Relaxed structures: Pm-3m HfIr3(100) on P6/mmm TiB2(10-12)

5 cells of HfIr3(100) on 4 of TiB2(10-12), with [02-1] along [5-4-1-3]; the film is strained by −0.9% and −2.5% in the plane and +1.5% along its normal. The learned potential PET-MAD placed the film on the substrate, for up to three pairs of terminations. DFT then relaxed up to 6 Å on each side of the interface, with the rest of the substrate held and the rest of the film rigid, and the same atoms of each slab alone.

The interface (64 B, 15 Hf, 45 Ir and 32 Ti atoms), relaxed in r2SCAN+rVV10:
156
Lattice="6.0529 6.1514 0 -6.0529 6.1514 0 0 0 35.84" pbc="T T F"
B -3.025 4.304 7.041
B 0.001 4.304 7.041
B 3.028 4.304 7.041
B 0.001 10.455 7.041
B -4.539 5.074 7.328
B -1.512 5.074 7.328
B 1.514 5.074 7.328
B 4.54 5.074 7.328
Ti -1.513 2.868 7.745
Ti 1.513 2.868 7.745
Ti -1.513 9.019 7.745
Ti 1.513 9.019 7.745
B -4.539 6.627 8.151
B -1.513 6.627 8.151
B 1.513 6.627 8.151
B 4.54 6.627 8.151
B -0.001 1.223 8.583
B -3.027 7.374 8.583
B 0 7.374 8.583
B 3.026 7.374 8.583
Ti -3.027 5.091 9.14
Ti 0 5.091 9.14
Ti 3.026 5.091 9.14
Ti 0 11.242 9.14
B 0 2.712 9.57
B -3.027 8.863 9.57
B 0 8.863 9.57
B 3.026 8.863 9.57
B -1.514 3.469 10.023
B 1.512 3.469 10.023
B -1.514 9.621 10.023
B 1.512 9.621 10.023
Ti -4.54 7.293 10.473
Ti -1.513 7.293 10.473
Ti 1.513 7.293 10.473
Ti 4.539 7.293 10.473
B -4.54 4.961 10.942
B -1.513 4.961 10.942
B 1.513 4.961 10.942
B 4.54 4.961 10.942
B -3.027 5.706 11.395
B -0.001 5.706 11.395
B 3.026 5.706 11.395
B -0.001 11.858 11.395
Ti -3.026 3.369 11.846
Ti 0 3.369 11.846
Ti 3.026 3.369 11.846
Ti 0 9.52 11.846
B -0.001 1.046 12.308
B -3.026 7.195 12.31
B 0 7.197 12.31
B 3.026 7.193 12.312
B -1.512 1.79 12.762
B 1.511 1.793 12.761
B -1.511 7.941 12.762
B 1.512 7.944 12.764
Ti -4.539 5.611 13.22
Ti -1.516 5.609 13.22
Ti 1.511 5.611 13.221
Ti 4.538 5.605 13.219
B -1.516 3.277 13.689
B 1.514 3.278 13.694
B -1.514 9.428 13.685
B 1.515 9.427 13.697
B -3.029 4.029 14.138
B -0.002 4.017 14.146
B 3.025 4.029 14.133
B 0 10.168 14.142
Ti -0.001 1.707 14.597
Ti -3.018 7.858 14.586
Ti -0.001 7.858 14.613
Ti 3.038 7.856 14.595
B -0.003 5.506 15.025
B -0.001 11.655 15.014
B -3.031 5.512 15.053
B 3.026 5.505 15.051
B -4.55 6.278 15.469
B -1.516 6.263 15.485
B 1.508 6.275 15.477
B 4.545 6.258 15.476
Ti -1.539 3.916 15.994
Ti 1.514 3.916 15.996
Ti -1.517 10.058 15.988
Ti 1.519 10.079 15.999
B -1.496 1.621 16.387
B 1.495 1.642 16.445
B -1.505 7.778 16.399
B 1.499 7.786 16.482
B -3.026 8.529 16.797
B 3.034 8.515 16.807
B -0.027 2.344 16.99
B -0.023 8.486 17.017
Ti 0.027 6.033 17.223
Ti -3.048 6.304 17.224
Ti 3.024 6.277 17.219
Ti 0.031 12.192 17.225
Ir -0.196 9.984 18.538
Ir -0.266 3.832 18.554
Ir 1.044 1.508 18.795
Ir 1.03 7.567 18.84
Ir -3.866 4.904 18.944
Ir 2.134 4.921 18.942
Ir -2.583 8.716 18.875
Ir 3.434 8.725 18.869
Ir -1.434 6.247 19.116
Ir 4.617 6.25 19.114
Hf -0.79 1.983 20.933
Ir 1.636 3.143 20.907
Ir -1.99 4.391 20.902
Hf 4.059 4.389 20.937
Hf 0.434 5.631 20.946
Ir 2.795 6.89 20.912
Ir -0.798 8.12 20.89
Hf 1.615 9.318 20.949
Ir 0.433 11.782 20.896
Hf -3.257 6.865 20.959
Ir 1.014 1.329 22.93
Ir -0.188 3.791 22.92
Ir -3.814 5.014 22.921
Ir 2.234 5.025 22.923
Ir -1.401 6.263 22.913
Ir 4.652 6.256 22.914
Ir 1.016 7.489 22.925
Ir -2.616 8.715 22.924
Ir 3.436 8.711 22.918
Ir -0.194 9.951 22.915
Hf -0.796 1.95 24.893
Ir 1.627 3.18 24.932
Ir -2.005 4.41 24.932
Hf 4.046 4.411 24.893
Hf 0.415 5.641 24.893
Hf -3.217 6.871 24.893
Ir 2.838 6.871 24.932
Ir -0.794 8.101 24.932
Hf 1.625 9.332 24.893
Ir 0.417 11.792 24.932
Ir 1.025 1.334 26.918
Ir -0.185 3.792 26.922
Ir -3.817 5.022 26.922
Ir 2.235 5.025 26.918
Ir -1.396 6.255 26.918
Ir 4.657 6.252 26.922
Ir 1.025 7.482 26.922
Ir -2.606 8.713 26.922
Ir 3.446 8.716 26.918
Ir -0.186 9.946 26.918
Hf -0.794 1.948 28.881
Ir 1.631 3.175 28.862
Ir -2.001 4.405 28.862
Hf 4.048 4.409 28.881
Hf 0.416 5.639 28.881
Hf -3.216 6.869 28.881
Ir 2.841 6.866 28.862
Ir -0.79 8.096 28.862
Hf 1.627 9.33 28.881
Ir 0.42 11.787 28.862

The strained slab of Pm-3m HfIr3(100) alone (15 Hf and 45 Ir atoms), relaxed in r2SCAN+rVV10:
60
Lattice="6.0529 6.1514 0 -6.0529 6.1514 0 0 0 23.04" pbc="T T F"
Ir 1.004 1.34 6.569
Ir -0.206 3.797 6.57
Ir -3.838 5.027 6.57
Ir 2.215 5.031 6.569
Ir -1.417 6.261 6.569
Ir 4.636 6.257 6.57
Ir 1.004 7.487 6.57
Ir -2.626 8.718 6.57
Ir 3.425 8.722 6.569
Ir -0.207 9.952 6.569
Hf -0.812 1.954 8.492
Ir 1.609 3.184 8.484
Ir -2.022 4.414 8.484
Hf 4.03 4.414 8.492
Hf 0.399 5.644 8.492
Hf -3.233 6.875 8.492
Ir 2.82 6.875 8.484
Ir -0.812 8.105 8.484
Hf 1.609 9.335 8.492
Ir 0.399 11.796 8.484
Ir 1.004 1.339 10.497
Ir -0.207 3.799 10.495
Ir -3.838 5.03 10.495
Ir 2.214 5.029 10.497
Ir -1.417 6.26 10.497
Ir 4.635 6.26 10.495
Ir 1.004 7.49 10.496
Ir -2.628 8.721 10.495
Ir 3.425 8.72 10.497
Ir -0.207 9.951 10.497
Hf -0.814 1.954 12.463
Ir 1.609 3.184 12.502
Ir -2.022 4.415 12.502
Hf 4.029 4.415 12.463
Hf 0.397 5.645 12.463
Hf -3.235 6.876 12.463
Ir 2.82 6.875 12.502
Ir -0.812 8.105 12.502
Hf 1.607 9.336 12.463
Ir 0.399 11.796 12.502
Ir 1.007 1.338 14.488
Ir -0.203 3.796 14.492
Ir -3.835 5.026 14.492
Ir 2.217 5.029 14.488
Ir -1.414 6.26 14.488
Ir 4.639 6.256 14.492
Ir 1.008 7.487 14.492
Ir -2.624 8.717 14.492
Ir 3.428 8.72 14.488
Ir -0.204 9.95 14.488
Ir 1.613 3.179 16.432
Ir -2.019 4.41 16.432
Ir 2.824 6.87 16.432
Ir -0.808 8.101 16.432
Ir 0.402 11.791 16.432
Hf -0.812 1.953 16.451
Hf 4.03 4.413 16.451
Hf 0.398 5.644 16.451
Hf -3.233 6.874 16.451
Hf 1.609 9.334 16.451

The interface (64 B, 15 Hf, 45 Ir and 32 Ti atoms), relaxed in r2SCAN+rVV10:
156
Lattice="6.0529 6.1514 0 -6.0529 6.1514 0 0 0 35.84" pbc="T T F"
Ti -0.001 0.588 7.073
Ti -3.028 6.74 7.073
Ti -0.001 6.74 7.073
Ti 3.025 6.739 7.073
B -3.026 4.386 7.509
B 0 4.386 7.509
B 3.026 4.386 7.509
B 0 10.537 7.509
B -4.539 5.12 7.758
B -1.513 5.12 7.758
B 1.514 5.12 7.758
B 4.54 5.12 7.758
Ti -1.514 2.854 8.366
Ti 1.512 2.854 8.366
Ti -1.514 9.005 8.366
Ti 1.512 9.005 8.366
B -4.54 6.634 8.792
B -1.514 6.634 8.792
B 1.513 6.634 8.792
B 4.539 6.634 8.792
B -0.001 1.237 9.249
B -3.027 7.388 9.249
B -0.001 7.388 9.249
B 3.026 7.388 9.249
Ti -3.026 5.062 9.753
Ti 0 5.062 9.753
Ti 3.027 5.062 9.753
Ti 0 11.213 9.753
B 0 2.721 10.196
B -3.027 8.873 10.196
B 0 8.873 10.196
B 3.026 8.873 10.196
B -1.514 3.473 10.632
B 1.513 3.473 10.632
B -1.514 9.624 10.632
B 1.513 9.624 10.632
Ti -4.54 7.285 11.091
Ti -1.513 7.285 11.091
Ti 1.513 7.285 11.091
Ti 4.54 7.285 11.091
B -4.539 4.958 11.558
B -1.513 4.958 11.558
B 1.513 4.958 11.558
B 4.54 4.958 11.558
B -3.026 5.7 12.005
B 0 5.7 12.005
B 3.026 5.7 12.005
B 0 11.851 12.005
Ti -3.026 3.361 12.469
Ti -0.001 3.358 12.47
Ti 3.029 3.362 12.469
Ti -0.002 9.513 12.474
B 0.001 1.032 12.923
B -3.026 7.183 12.925
B -0.002 7.185 12.924
B 3.026 7.184 12.922
B -1.512 1.782 13.381
B 1.511 1.78 13.381
B -1.513 7.935 13.382
B 1.508 7.934 13.378
Ti -4.537 5.59 13.837
Ti 1.517 5.59 13.825
Ti -1.507 5.588 13.853
Ti 4.547 5.591 13.862
B -1.517 3.278 14.305
B 1.514 3.278 14.289
B -1.514 9.429 14.315
B 1.51 9.429 14.296
B -3.027 4.023 14.778
B -0.002 4.013 14.763
B 3.029 4.027 14.773
B -0.004 10.169 14.773
Ti -0.017 1.679 15.21
Ti -3.014 7.815 15.195
Ti -0.012 7.827 15.199
Ti 3.031 7.826 15.18
B -3.022 5.501 15.734
B 0.012 5.504 15.66
B 3.028 5.509 15.713
B 0.013 11.662 15.671
B 1.513 6.244 16.047
B -4.535 6.242 16.084
B -1.487 6.213 16.215
B 4.553 6.228 16.22
Ti 1.504 3.946 16.603
Ti -1.506 3.967 16.615
Ti 1.491 10.084 16.616
Ti -1.512 10.133 16.665
B 1.466 1.629 16.819
B 1.454 7.744 16.839
B -1.548 1.605 17.008
B -1.547 7.747 17.004
B 2.933 8.342 17.309
B -3.118 8.4 17.293
B -0.038 2.257 17.578
B -0.055 8.393 17.586
Ir -0.968 6.36 18.633
Ir 5.127 6.361 18.629
Ir -3.395 5.165 18.678
Ir 0.284 3.982 18.83
Ir 2.699 5.146 18.795
Ir 0.246 10.182 18.84
Ir -2.086 2.758 18.948
Ir -4.516 7.617 18.895
Ir 1.513 7.67 18.913
Ir -2.083 8.899 18.953
Ir 2.131 3.373 20.796
Ir -1.507 4.595 20.806
Ir -5.142 5.833 20.779
Ir 3.357 7.05 20.815
Ir -0.287 8.273 20.824
Hf 2.119 9.553 20.849
Hf -0.28 2.113 20.879
Hf 4.533 4.63 20.889
Hf 0.92 5.826 20.858
Hf -2.676 6.997 20.857
Ir -2.109 2.744 22.832
Ir 0.308 3.977 22.83
Ir -3.317 5.21 22.828
Ir 2.728 5.199 22.832
Ir -0.89 6.446 22.838
Ir 5.165 6.439 22.841
Ir -4.518 7.669 22.832
Ir 1.54 7.664 22.822
Ir -2.113 8.892 22.834
Ir 0.306 10.123 22.827
Hf -0.291 2.131 24.806
Ir 2.132 3.361 24.844
Ir -1.5 4.591 24.844
Ir -5.131 5.822 24.844
Hf 0.92 5.822 24.806
Hf -2.712 7.052 24.806
Ir 3.343 7.052 24.844
Ir -0.289 8.282 24.844
Hf 2.13 9.513 24.806
Hf -1.501 10.743 24.806
Ir -2.102 2.745 26.83
Ir 0.32 3.973 26.835
Ir -3.312 5.203 26.835
Ir 2.74 5.206 26.83
Ir -0.891 6.436 26.83
Ir 5.162 6.433 26.835
Ir -4.523 7.667 26.83
Ir 1.53 7.663 26.835
Ir -2.101 8.894 26.835
Ir 0.319 10.127 26.83
Hf -0.289 2.13 28.794
Ir 2.136 3.356 28.774
Ir -1.496 4.586 28.774
Ir -5.127 5.817 28.774
Hf 0.921 5.82 28.794
Ir 3.346 7.047 28.774
Hf -2.71 7.051 28.794
Ir -0.285 8.277 28.774
Hf 2.132 9.511 28.794
Hf -1.5 10.741 28.794

The interface (64 B, 15 Hf, 45 Ir and 32 Ti atoms), relaxed in r2SCAN+rVV10:
156
Lattice="6.0529 6.1514 0 -6.0529 6.1514 0 0 0 35.84" pbc="T T F"
Ti -0.001 0.588 7.027
Ti -3.028 6.74 7.027
Ti -0.001 6.74 7.027
Ti 3.025 6.739 7.027
B -3.026 4.386 7.463
B 0 4.386 7.463
B 3.026 4.386 7.463
B 0 10.537 7.463
B -4.539 5.12 7.712
B -1.513 5.12 7.712
B 1.514 5.12 7.712
B 4.54 5.12 7.712
Ti -1.514 2.854 8.32
Ti 1.512 2.854 8.32
Ti -1.514 9.005 8.32
Ti 1.512 9.005 8.32
B -4.54 6.634 8.746
B -1.514 6.634 8.746
B 1.513 6.634 8.746
B 4.539 6.634 8.746
B -0.001 1.237 9.203
B -3.027 7.388 9.203
B -0.001 7.388 9.203
B 3.026 7.388 9.203
Ti -3.026 5.062 9.707
Ti 0 5.062 9.707
Ti 3.027 5.062 9.707
Ti 0 11.213 9.707
B 0 2.721 10.15
B -3.027 8.873 10.15
B 0 8.873 10.15
B 3.026 8.873 10.15
B -1.514 3.473 10.586
B 1.513 3.473 10.586
B -1.514 9.624 10.586
B 1.513 9.624 10.586
Ti -4.54 7.285 11.046
Ti -1.513 7.285 11.046
Ti 1.513 7.285 11.046
Ti 4.54 7.285 11.046
B -4.539 4.958 11.512
B -1.513 4.958 11.512
B 1.513 4.958 11.512
B 4.54 4.958 11.512
B -3.026 5.7 11.959
B 0 5.7 11.959
B 3.026 5.7 11.959
B 0 11.851 11.959
Ti -3.022 3.367 12.42
Ti 0.005 3.36 12.423
Ti 3.023 3.36 12.423
Ti 0.001 9.518 12.418
B 0.002 1.029 12.884
B -3.026 7.183 12.88
B 0.001 7.187 12.873
B 3.03 7.187 12.877
B -1.512 1.785 13.332
B 1.514 1.78 13.334
B -1.519 7.936 13.331
B 1.518 7.94 13.323
Ti -4.534 5.599 13.814
Ti -1.513 5.6 13.804
Ti 1.515 5.601 13.808
Ti 4.545 5.598 13.797
B -1.517 9.436 14.243
B 1.518 9.437 14.244
B -1.507 3.278 14.255
B 1.509 3.271 14.261
B -3.018 4.034 14.7
B 0.004 4.039 14.717
B 3.016 4.028 14.707
B 0 10.182 14.714
Ti 0.015 7.842 15.113
Ti 3.03 7.84 15.149
Ti 0.001 1.659 15.15
Ti -3.037 7.835 15.166
B 3.015 5.519 15.633
B -3.01 5.501 15.688
B 0.007 5.527 15.668
B -0.004 11.648 15.727
B 4.525 6.227 16.041
B -1.499 6.246 16.131
B 1.518 6.275 16.139
B -4.525 6.23 16.206
Ti -1.465 3.89 16.522
Ti 1.52 3.965 16.505
Ti -1.572 10.069 16.527
Ti 1.526 10.091 16.484
B -1.534 7.811 16.804
B 4.485 7.697 16.886
B 1.513 7.831 16.898
B 1.485 1.616 17.038
B -0.036 8.453 17.24
B -0.085 2.23 17.283
B 3.009 8.568 17.413
B -3.062 8.489 17.498
Ir -0.331 5.289 18.789
Hf 2.162 6.482 18.836
Hf -0.29 11.664 18.799
Ir 3.399 4.106 18.914
Ir -3.905 6.734 18.89
Ir 0.972 9.089 18.937
Ir -1.508 1.842 18.974
Hf -2.755 4.308 19.063
Hf -1.419 7.805 19.145
Hf 0.982 2.994 19.169
Ir 3.966 6.052 20.84
Ir 0.322 1.095 20.937
Ir -4.534 4.825 20.908
Ir 2.737 8.498 20.915
Ir -0.846 9.762 20.883
Ir -0.89 3.609 20.98
Ir 1.562 4.847 20.968
Ir -2.086 6.033 21.002
Ir 0.392 7.227 20.96
Ir -3.275 8.482 21.003
Ir -1.468 1.743 22.942
Ir 3.374 4.199 22.946
Hf -0.276 11.577 22.949
Hf 0.946 2.967 22.961
Hf -2.704 4.187 22.961
Ir -0.262 5.426 22.973
Ir -3.902 6.654 22.97
Hf 2.179 6.665 22.966
Hf -1.46 7.896 22.957
Ir 0.943 9.119 22.955
Ir -0.867 3.583 24.949
Ir -4.498 4.814 24.949
Ir 3.975 6.044 24.949
Ir 0.344 7.274 24.949
Ir -3.288 8.504 24.949
Ir 0.344 1.122 24.952
Ir 1.555 4.813 24.952
Ir -2.077 6.043 24.952
Ir 2.765 8.504 24.952
Ir -0.866 9.734 24.952
Hf 0.948 2.97 26.916
Hf -2.683 4.2 26.916
Hf 2.159 6.66 26.916
Hf -1.473 7.891 26.916
Hf -0.262 11.581 26.916
Ir -1.473 1.738 26.955
Ir 3.37 4.199 26.955
Ir -0.262 5.429 26.955
Ir -3.894 6.66 26.955
Ir 0.948 9.12 26.955
Ir 0.345 1.123 28.854
Ir -0.865 3.581 28.851
Ir -4.497 4.811 28.851
Ir 1.555 4.814 28.854
Ir -2.076 6.044 28.854
Ir 3.977 6.041 28.851
Ir 0.345 7.271 28.851
Ir -3.286 8.502 28.851
Ir 2.766 8.505 28.854
Ir -0.866 9.735 28.854

The strained slab of Pm-3m HfIr3(100) alone (15 Hf and 45 Ir atoms), relaxed in r2SCAN+rVV10:
60
Lattice="6.0529 6.1514 0 -6.0529 6.1514 0 0 0 23.04" pbc="T T F"
Ir -1.442 1.781 6.607
Hf 0.977 3.012 6.599
Hf -2.654 4.242 6.599
Ir 3.4 4.241 6.607
Ir -0.232 5.471 6.607
Ir -3.863 6.702 6.607
Hf 2.188 6.703 6.599
Hf -1.444 7.933 6.599
Ir 0.979 9.162 6.607
Hf -0.233 11.624 6.599
Ir -0.838 3.626 8.549
Ir -4.469 4.857 8.549
Ir 4.005 6.087 8.549
Ir 0.373 7.317 8.549
Ir -3.259 8.547 8.549
Ir 0.373 1.167 8.552
Ir 1.583 4.857 8.552
Ir -2.048 6.088 8.552
Ir 2.794 8.548 8.552
Ir -0.838 9.778 8.552
Ir -1.443 1.782 10.552
Hf 0.978 3.012 10.562
Hf -2.654 4.242 10.563
Ir 3.399 4.242 10.552
Ir -0.232 5.472 10.552
Ir -3.864 6.703 10.552
Hf 2.189 6.703 10.563
Hf -1.443 7.933 10.562
Ir 0.978 9.163 10.552
Hf -0.233 11.624 10.563
Ir 0.373 1.166 12.549
Ir -0.838 3.627 12.546
Ir -4.47 4.858 12.546
Ir 1.583 4.857 12.549
Ir -2.048 6.087 12.549
Ir 4.004 6.088 12.546
Ir 0.372 7.318 12.546
Ir -3.259 8.549 12.546
Ir 2.794 8.548 12.549
Ir -0.838 9.778 12.549
Hf 0.977 3.014 14.513
Hf -2.655 4.244 14.513
Hf 2.187 6.705 14.513
Hf -1.444 7.935 14.513
Hf -0.234 11.626 14.513
Ir -1.444 1.783 14.552
Ir 3.398 4.243 14.552
Ir -0.233 5.473 14.552
Ir -3.865 6.704 14.552
Ir 0.977 9.164 14.552
Ir -0.837 3.625 16.448
Ir -4.468 4.855 16.448
Ir 4.006 6.085 16.448
Ir 0.374 7.316 16.448
Ir -3.258 8.546 16.448
Ir 0.373 1.167 16.45
Ir 1.584 4.858 16.45
Ir -2.048 6.088 16.45
Ir 2.795 8.549 16.45
Ir -0.837 9.779 16.45
